Relaxed structures from a DFT study of Sn on Ge's site at the perfect screw dislocation in Ge (Fd-3m)

They can include metastable forms and reference structures, such as a clean host or a free molecule. Learned potentials proposed many of the starting structures, and made any amorphous part.

The defect in the dipole's cell (Ge575Sn), relaxed in r2SCAN:
576
Lattice="21.2816 -19.7002 2.0054 20.7081 19.7002 -2.014 0 0 16.0607" pbc="T T T"
Ge 30.173 10.254 -1.008
Ge 27.838 9.484 -0.778
Ge 13.868 6.903 -0.657
Ge 13.872 9.361 -0.722
Ge 25.517 6.212 -0.571
Ge 16.189 10.207 -0.582
Ge 23.174 10.289 -0.567
Ge 25.487 13.591 -0.608
Ge 18.553 6.14 -0.487
Ge 20.867 6.985 -0.478
Ge 20.857 9.445 -0.522
Ge 16.187 12.668 -0.548
Ge 23.166 12.75 -0.515
Ge 18.502 13.509 -0.472
Ge 18.586 3.682 -0.34
Ge 18.477 15.968 -0.337
Ge 20.783 16.824 -0.314
Ge 20.719 19.279 -0.058
Ge 16.446 0.38 -0.03
Ge 40.817 0.405 0
Ge 14.189 -0.475 0.051
Ge 5.839 0.471 0.085
Ge 30.077 0.566 0.232
Ge 25.753 -3.663 0.418
Ge 14.116 -2.938 0.375
Ge 5.715 2.919 0.374
Ge 36.076 3.627 0.393
Ge 33.761 2.764 0.515
Ge 28.07 -2.812 0.576
Ge 8.048 3.668 0.631
Ge 11.827 -6.295 0.746
Ge 11.837 -3.876 0.668
Ge 8.047 6.147 0.735
Ge 30.468 -6.987 0.87
Ge 31.354 6.974 0.873
Ge 31.36 9.435 0.947
Ge 10.361 9.415 1.015
Ge 9.473 -6.986 1.081
Ge 10.362 6.949 1.095
Ge 32.778 -6.172 1.229
Ge 28.999 6.282 1.206
Ge 12.697 10.192 1.239
Ge 32.776 -3.692 1.33
Ge 28.991 3.863 1.277
Ge 26.677 10.29 1.283
Ge 26.675 12.758 1.346
Ge 7.065 -2.775 1.438
Ge 12.754 2.797 1.407
Ge 15.051 6.107 1.401
Ge 17.362 9.403 1.443
Ge 24.349 9.474 1.422
Ge 15.013 13.484 1.447
Ge 22.041 6.17 1.537
Ge 17.371 6.944 1.494
Ge 24.356 7.015 1.456
Ge 19.679 10.245 1.485
Ge 19.668 12.704 1.529
Ge 21.982 13.548 1.518
Ge 4.75 -3.641 1.561
Ge 35.109 -2.939 1.586
Ge 26.697 2.954 1.565
Ge 15.071 3.645 1.553
Ge 10.754 -0.568 1.674
Ge 19.76 2.858 1.703
Ge 22.065 3.71 1.677
Ge 21.95 16.005 1.662
Ge 26.586 0.506 1.829
Ge 34.995 -0.489 1.867
Ge 17.54 -0.453 2.039
Ge 24.356 -0.396 1.978
Ge 2.293 0.439 1.987
Ge 12.971 0.369 1.966
Ge 19.84 0.404 1.985
Ge 37.31 0.376 1.978
Ge 6.974 -0.341 2.115
Ge 20.041 -16.84 2.271
Ge 22.347 -15.985 2.296
Ge 22.241 -3.697 2.311
Ge 17.596 -2.91 2.281
Ge 22.321 -13.527 2.433
Ge 19.956 -7 2.441
Ge 15.288 -3.755 2.384
Ge 24.55 -2.843 2.358
Ge 37.257 2.824 2.35
Ge 4.545 3.739 2.388
Ge 17.659 -12.764 2.474
Ge 24.636 -12.687 2.512
Ge 17.649 -10.302 2.527
Ge 24.634 -10.227 2.547
Ge 19.967 -9.46 2.485
Ge 15.302 -6.211 2.523
Ge 22.27 -6.156 2.454
Ge 15.338 -13.604 2.564
Ge 26.957 -6.927 2.628
Ge 10.625 -2.894 2.614
Ge 12.987 -9.495 2.733
Ge 26.951 -9.385 2.69
Ge 12.989 -7.045 2.74
Ge 29.315 -3.682 2.711
Ge 32.563 3.664 2.651
Ge 29.303 -6.15 2.813
Ge 30.226 0.63 2.829
Ge 9.201 3.005 2.765
Ge 32.557 6.126 2.799
Ge 9.103 0.596 3.048
Ge 30.175 10.266 3.014
Ge 33.981 -7.054 3.237
Ge 8.299 -6.13 3.161
Ge 30.218 3.023 3.192
Ge 11.55 6.111 3.173
Ge 8.315 -3.656 3.282
Ge 11.553 3.641 3.317
Ge 27.845 7.018 3.281
Ge 13.865 9.398 3.301
Ge 27.845 9.479 3.269
Ge 31.624 -2.899 3.36
Ge 13.873 6.932 3.366
Ge 16.19 10.215 3.434
Ge 23.171 10.281 3.445
Ge 25.484 13.578 3.394
Ge 18.546 6.131 3.526
Ge 25.522 6.203 3.462
Ge 20.862 6.978 3.533
Ge 20.853 9.437 3.489
Ge 16.181 12.674 3.467
Ge 23.164 12.74 3.496
Ge 18.496 13.517 3.545
Ge 36.283 -3.758 3.59
Ge 3.545 -2.837 3.63
Ge 16.263 2.818 3.62
Ge 25.539 3.744 3.59
Ge 38.59 -2.911 3.693
Ge 23.234 2.896 3.708
Ge 18.575 3.671 3.67
Ge 18.471 15.977 3.683
Ge 20.776 16.827 3.706
Ge 38.538 -0.453 3.933
Sn 28.006 -0.349 3.881
Ge 3.38 -0.393 3.984
Ge 21.007 -0.42 4.024
Ge 16.308 0.371 3.991
Ge 23.291 0.441 3.99
Ge 34.003 0.37 4.011
Ge 40.838 0.402 3.988
Ge 20.696 19.281 3.986
Ge 13.989 -0.491 4.1
Ge 5.638 0.458 4.066
Ge 23.522 -16.808 4.275
Ge 18.863 -16.029 4.315
Ge 18.766 -3.73 4.306
Ge 21.072 -2.875 4.284
Ge 31.792 -0.568 4.272
Ge 18.792 -6.188 4.442
Ge 25.737 -3.672 4.441
Ge 14.113 -2.939 4.389
Ge 5.713 2.921 4.391
Ge 36.07 3.646 4.425
Ge 18.832 -13.569 4.46
Ge 25.808 -13.504 4.522
Ge 21.148 -12.725 4.452
Ge 21.137 -10.266 4.495
Ge 23.455 -9.428 4.54
Ge 16.478 -7.027 4.518
Ge 23.444 -6.969 4.488
Ge 14.175 -12.777 4.621
Ge 16.483 -9.485 4.551
Ge 25.761 -6.132 4.59
Ge 11.78 -3.689 4.644
Ge 28.076 -2.907 4.61
Ge 33.752 2.799 4.562
Ge 28.129 -12.69 4.698
Ge 14.169 -10.325 4.69
Ge 28.13 -10.233 4.714
Ge 11.781 -6.168 4.748
Ge 7.992 3.857 4.687
Ge 8.002 6.277 4.767
Ge 30.468 -6.993 4.902
Ge 31.357 6.951 4.877
Ge 30.46 -9.453 4.971
Ge 10.366 9.424 5.033
Ge 31.356 9.418 4.958
Ge 9.467 -6.968 5.108
Ge 10.357 6.963 5.103
Ge 32.823 -6.3 5.232
Ge 29.042 6.143 5.235
Ge 32.835 -3.879 5.306
Ge 29.043 3.659 5.336
Ge 12.694 10.21 5.285
Ge 26.659 10.315 5.296
Ge 7.075 -2.818 5.419
Ge 15.05 6.091 5.413
Ge 24.342 9.475 5.438
Ge 26.658 12.77 5.365
Ge 12.764 2.759 5.454
Ge 17.37 6.937 5.509
Ge 24.346 7.017 5.473
Ge 17.363 9.4 5.456
Ge 19.681 10.243 5.497
Ge 19.673 12.704 5.54
Ge 15.016 13.484 5.472
Ge 21.989 13.552 5.529
Ge 4.756 -3.662 5.562
Ge 35.114 -2.94 5.601
Ge 26.697 2.941 5.623
Ge 15.08 3.623 5.571
Ge 22.032 6.174 5.552
Ge 9.072 0.549 5.689
Ge 19.752 2.859 5.714
Ge 22.057 3.715 5.69
Ge 21.961 16.012 5.672
Ge 35.2 -0.478 5.931
Ge 17.534 -0.457 6.003
Ge 6.857 -0.389 5.979
Ge 24.485 -0.39 6.026
Ge 19.817 0.404 5.972
Ge 37.455 0.376 6.009
Ge 26.774 0.507 6.008
Ge 12.853 0.324 6.129
Ge 2.289 0.436 6.055
Ge 20.047 -16.844 6.282
Ge 22.353 -15.996 6.307
Ge 22.246 -3.69 6.329
Ge 17.587 -2.911 6.286
Ge 22.326 -13.536 6.447
Ge 15.283 -3.761 6.402
Ge 24.559 -2.84 6.386
Ge 37.28 2.821 6.357
Ge 4.541 3.738 6.401
Ge 17.66 -12.755 6.494
Ge 24.641 -12.696 6.527
Ge 17.651 -10.295 6.545
Ge 19.969 -9.454 6.504
Ge 19.959 -6.995 6.462
Ge 15.301 -6.219 6.53
Ge 22.275 -6.151 6.472
Ge 15.342 -13.593 6.593
Ge 24.631 -10.238 6.563
Ge 26.947 -6.963 6.638
Ge 9.202 2.872 6.632
Ge 12.979 -9.497 6.717
Ge 26.957 -9.426 6.7
Ge 12.979 -7.037 6.704
Ge 29.282 -3.71 6.724
Ge 32.508 3.635 6.7
Ge 29.278 -6.168 6.847
Ge 10.627 -3.022 6.777
Ge 32.524 6.111 6.824
Ge 31.713 -0.612 6.927
Ge 30.172 10.252 7.023
Ge 10.725 -0.613 7.062
Ge 8.278 -6.127 7.187
Ge 31.628 -3.025 7.227
Ge 11.53 6.106 7.181
Ge 27.834 7.027 7.244
Ge 33.977 -7.033 7.304
Ge 8.276 -3.658 7.33
Ge 11.512 3.633 7.3
Ge 13.873 9.361 7.309
Ge 27.838 9.479 7.252
Ge 30.196 2.872 7.37
Ge 13.868 6.903 7.373
Ge 16.189 10.207 7.448
Ge 25.487 13.591 7.421
Ge 18.553 6.139 7.543
Ge 25.515 6.212 7.475
Ge 20.857 9.445 7.507
Ge 23.174 10.29 7.462
Ge 16.188 12.667 7.482
Ge 23.166 12.751 7.514
Ge 36.281 -3.759 7.605
Ge 3.567 -2.841 7.636
Ge 16.281 2.826 7.646
Ge 25.524 3.761 7.62
Ge 20.867 6.985 7.552
Ge 18.502 13.509 7.558
Ge 38.585 -2.91 7.72
Ge 23.223 2.895 7.717
Ge 18.586 3.682 7.69
Ge 18.478 15.967 7.694
Ge 20.784 16.824 7.716
Ge 33.845 0.32 7.87
Ge 38.54 -0.456 8.004
Ge 3.521 -0.393 8.006
Ge 20.965 -0.422 8.021
Ge 16.447 0.38 7.999
Ge 23.259 0.436 7.971
Ge 40.819 0.406 8.033
Ge 20.722 19.279 7.974
Ge 14.189 -0.476 8.08
Ge 27.845 -0.39 8.074
Ge 5.839 0.47 8.115
Ge 23.516 -16.807 8.302
Ge 18.875 -16.021 8.326
Ge 18.754 -3.727 8.318
Ge 21.06 -2.876 8.296
Ge 30.068 0.548 8.316
Ge 14.115 -2.939 8.405
Ge 5.715 2.919 8.405
Ge 36.074 3.623 8.425
Ge 18.842 -13.564 8.472
Ge 25.81 -13.504 8.547
Ge 21.155 -12.721 8.463
Ge 21.143 -10.263 8.509
Ge 16.465 -7.031 8.536
Ge 23.45 -6.963 8.504
Ge 18.78 -6.187 8.457
Ge 25.748 -3.669 8.454
Ge 33.759 2.756 8.545
Ge 14.148 -12.776 8.641
Ge 16.473 -9.49 8.569
Ge 23.46 -9.422 8.554
Ge 25.771 -6.131 8.602
Ge 28.067 -2.826 8.607
Ge 14.145 -10.308 8.704
Ge 11.836 -3.877 8.698
Ge 8.048 3.667 8.662
Ge 28.123 -12.67 8.766
Ge 28.127 -10.218 8.762
Ge 11.826 -6.296 8.776
Ge 8.047 6.146 8.767
Ge 30.468 -6.99 8.919
Ge 31.349 6.969 8.903
Ge 30.466 -9.453 8.993
Ge 10.363 9.412 9.05
Ge 31.358 9.431 8.978
Ge 9.472 -6.987 9.112
Ge 10.363 6.946 9.127
Ge 28.995 6.277 9.239
Ge 32.778 -6.171 9.262
Ge 28.983 3.857 9.315
Ge 12.698 10.191 9.27
Ge 26.676 10.291 9.312
Ge 32.778 -3.69 9.361
Ge 12.753 2.796 9.436
Ge 15.051 6.107 9.43
Ge 26.674 12.759 9.375
Ge 7.064 -2.776 9.468
Ge 17.37 6.944 9.523
Ge 24.351 7.025 9.491
Ge 17.362 9.403 9.473
Ge 24.346 9.482 9.455
Ge 19.679 10.246 9.515
Ge 15.014 13.484 9.478
Ge 21.982 13.549 9.547
Ge 4.75 -3.641 9.591
Ge 35.11 -2.939 9.618
Ge 26.703 2.923 9.619
Ge 15.07 3.645 9.582
Ge 22.039 6.172 9.569
Ge 19.669 12.704 9.559
Ge 10.753 -0.569 9.703
Ge 19.757 2.859 9.735
Ge 22.062 3.712 9.71
Ge 21.95 16.006 9.692
Ge 34.987 -0.489 9.9
Ge 24.37 -0.398 10.032
Ge 2.295 0.439 10.018
Ge 12.969 0.368 9.994
Ge 19.831 0.405 10.021
Ge 37.306 0.375 10.01
Ge 26.628 0.459 9.972
Ge 17.533 -0.454 10.072
Ge 6.974 -0.341 10.145
Ge 20.042 -16.839 10.302
Ge 22.347 -15.984 10.327
Ge 22.234 -3.699 10.34
Ge 17.593 -2.911 10.312
Ge 15.286 -3.756 10.415
Ge 24.539 -2.845 10.389
Ge 37.258 2.824 10.381
Ge 4.545 3.74 10.418
Ge 22.322 -13.526 10.464
Ge 17.656 -12.766 10.505
Ge 24.636 -12.686 10.543
Ge 19.965 -9.461 10.516
Ge 19.954 -7.002 10.472
Ge 22.268 -6.157 10.485
Ge 15.335 -13.608 10.595
Ge 17.647 -10.304 10.558
Ge 24.634 -10.226 10.578
Ge 15.3 -6.213 10.554
Ge 10.625 -2.894 10.644
Ge 26.951 -9.383 10.721
Ge 26.956 -6.925 10.659
Ge 29.311 -3.657 10.74
Ge 32.548 3.64 10.682
Ge 12.984 -9.498 10.764
Ge 12.988 -7.047 10.771
Ge 9.201 3.005 10.796
Ge 32.545 6.11 10.828
Ge 29.295 -6.132 10.854
Ge 30.1 0.594 10.96
Ge 30.174 10.266 11.044
Ge 9.104 0.595 11.079
Ge 8.299 -6.13 11.191
Ge 30.196 3.005 11.234
Ge 11.552 6.108 11.204
Ge 33.983 -7.055 11.268
Ge 8.315 -3.656 11.312
Ge 11.554 3.638 11.348
Ge 27.842 7.023 11.31
Ge 13.866 9.397 11.331
Ge 27.843 9.483 11.298
Ge 31.624 -2.895 11.39
Ge 13.874 6.931 11.396
Ge 25.483 13.579 11.424
Ge 25.519 6.207 11.49
Ge 20.852 9.439 11.52
Ge 16.191 10.215 11.465
Ge 23.168 10.287 11.476
Ge 16.182 12.673 11.497
Ge 23.163 12.744 11.527
Ge 36.283 -3.758 11.621
Ge 16.26 2.818 11.65
Ge 25.537 3.749 11.619
Ge 18.544 6.133 11.556
Ge 20.859 6.98 11.564
Ge 18.496 13.517 11.575
Ge 38.59 -2.911 11.724
Ge 3.546 -2.837 11.661
Ge 23.233 2.895 11.739
Ge 18.571 3.673 11.701
Ge 18.471 15.977 11.713
Ge 20.777 16.828 11.737
Ge 27.973 -0.342 11.905
Ge 38.537 -0.453 11.962
Ge 3.381 -0.393 12.014
Ge 16.3 0.372 12.021
Ge 23.282 0.44 12.026
Ge 33.973 0.372 12.035
Ge 40.838 0.403 12.017
Ge 20.696 19.281 12.016
Ge 13.984 -0.491 12.13
Ge 21 -0.42 12.057
Ge 5.639 0.458 12.097
Ge 23.523 -16.808 12.306
Ge 18.863 -16.027 12.346
Ge 18.763 -3.732 12.337
Ge 21.068 -2.876 12.315
Ge 31.759 -0.571 12.323
Ge 14.111 -2.939 12.419
Ge 5.713 2.921 12.421
Ge 18.834 -13.567 12.49
Ge 21.15 -12.721 12.482
Ge 21.141 -10.26 12.526
Ge 16.475 -7.03 12.549
Ge 23.453 -6.954 12.519
Ge 18.789 -6.19 12.473
Ge 25.744 -3.641 12.462
Ge 36.07 3.646 12.453
Ge 25.809 -13.503 12.553
Ge 16.479 -9.489 12.582
Ge 23.461 -9.417 12.57
Ge 25.774 -6.11 12.619
Ge 28.06 -2.778 12.586
Ge 33.752 2.801 12.593
Ge 14.165 -12.788 12.652
Ge 28.13 -12.689 12.729
Ge 14.164 -10.332 12.72
Ge 28.131 -10.232 12.745
Ge 11.779 -3.689 12.674
Ge 7.992 3.857 12.717
Ge 11.781 -6.168 12.778
Ge 8.002 6.277 12.796
Ge 30.467 -6.988 12.931
Ge 31.357 6.953 12.906
Ge 30.46 -9.45 13.002
Ge 31.356 9.419 12.987
Ge 9.466 -6.968 13.138
Ge 10.359 6.961 13.132
Ge 10.368 9.42 13.059
Ge 32.823 -6.299 13.261
Ge 32.832 -3.879 13.337
Ge 29.04 6.158 13.265
Ge 12.694 10.209 13.315
Ge 26.658 10.318 13.326
Ge 7.075 -2.817 13.449
Ge 29.039 3.681 13.361
Ge 15.05 6.091 13.444
Ge 26.657 12.773 13.395
Ge 12.764 2.758 13.485
Ge 17.369 6.938 13.541
Ge 24.342 7.024 13.498
Ge 17.363 9.4 13.487
Ge 24.341 9.48 13.466
Ge 19.681 10.244 13.529
Ge 15.016 13.484 13.501
Ge 4.756 -3.661 13.592
Ge 35.111 -2.939 13.63
Ge 26.708 2.927 13.63
Ge 15.079 3.623 13.603
Ge 22.031 6.175 13.581
Ge 19.673 12.705 13.57
Ge 21.989 13.553 13.561
Ge 9.072 0.549 13.72
Ge 19.749 2.861 13.743
Ge 22.054 3.717 13.718
Ge 21.961 16.013 13.704
Ge 26.835 0.478 13.919
Ge 17.526 -0.457 14.031
Ge 35.189 -0.475 13.951
Ge 6.857 -0.389 14.01
Ge 24.513 -0.386 14.037
Ge 19.806 0.405 13.999
Ge 37.447 0.377 14.033
Ge 2.289 0.436 14.085
Ge 12.852 0.324 14.161
Ge 20.048 -16.843 14.312
Ge 22.354 -15.994 14.337
Ge 17.586 -2.911 14.317
Ge 15.282 -3.761 14.433
Ge 22.248 -3.687 14.359
Ge 24.56 -2.833 14.412
Ge 37.28 2.821 14.386
Ge 4.542 3.739 14.431
Ge 22.328 -13.534 14.477
Ge 17.659 -12.754 14.523
Ge 19.97 -9.453 14.534
Ge 19.961 -6.993 14.491
Ge 22.278 -6.147 14.502
Ge 15.341 -13.594 14.623
Ge 24.643 -12.692 14.557
Ge 17.652 -10.294 14.575
Ge 24.634 -10.233 14.592
Ge 15.3 -6.219 14.56
Ge 12.979 -9.496 14.747
Ge 26.96 -9.419 14.728
Ge 12.979 -7.036 14.734
Ge 26.951 -6.953 14.666
Ge 29.27 -3.661 14.725
Ge 9.202 2.872 14.663
Ge 32.515 3.645 14.728
Ge 10.627 -3.021 14.808
Ge 29.275 -6.135 14.862
Ge 32.527 6.118 14.853
Ge 31.73 -0.616 14.95
Ge 10.725 -0.613 15.095
Ge 8.278 -6.126 15.217
Ge 11.53 6.106 15.211
Ge 33.978 -7.034 15.333
Ge 31.623 -3.024 15.258
Ge 11.513 3.633 15.331
Ge 27.834 7.034 15.274
Ge 8.276 -3.657 15.361
Ge 30.201 2.893 15.383
Ge 36.279 -3.759 15.633
Ge 25.525 3.761 15.624
Ge 38.583 -2.909 15.75
Ge 3.567 -2.841 15.666
Ge 16.281 2.826 15.677
Ge 23.223 2.896 15.741
Ge 33.852 0.327 15.901
Ge 38.536 -0.456 16.029
Ge 3.521 -0.392 16.036
Ge 20.965 -0.421 16.035
Ge 27.855 -0.382 16.041
Ge 23.26 0.436 15.978
Ge 23.516 -16.806 16.332
Ge 18.756 -3.726 16.348
Ge 21.062 -2.874 16.326
Ge 18.875 -16.02 16.356
Ge 18.842 -13.563 16.501
Ge 21.155 -12.72 16.492
Ge 21.145 -10.261 16.539
Ge 23.454 -6.96 16.534
Ge 18.781 -6.186 16.487
Ge 25.81 -13.503 16.577
Ge 16.474 -9.488 16.598
Ge 23.462 -9.42 16.583
Ge 16.466 -7.029 16.565
Ge 25.775 -6.126 16.632
Ge 14.151 -12.772 16.671
Ge 14.147 -10.304 16.734
Ge 28.124 -12.669 16.795
Ge 28.127 -10.216 16.79
Ge 30.466 -9.451 17.013
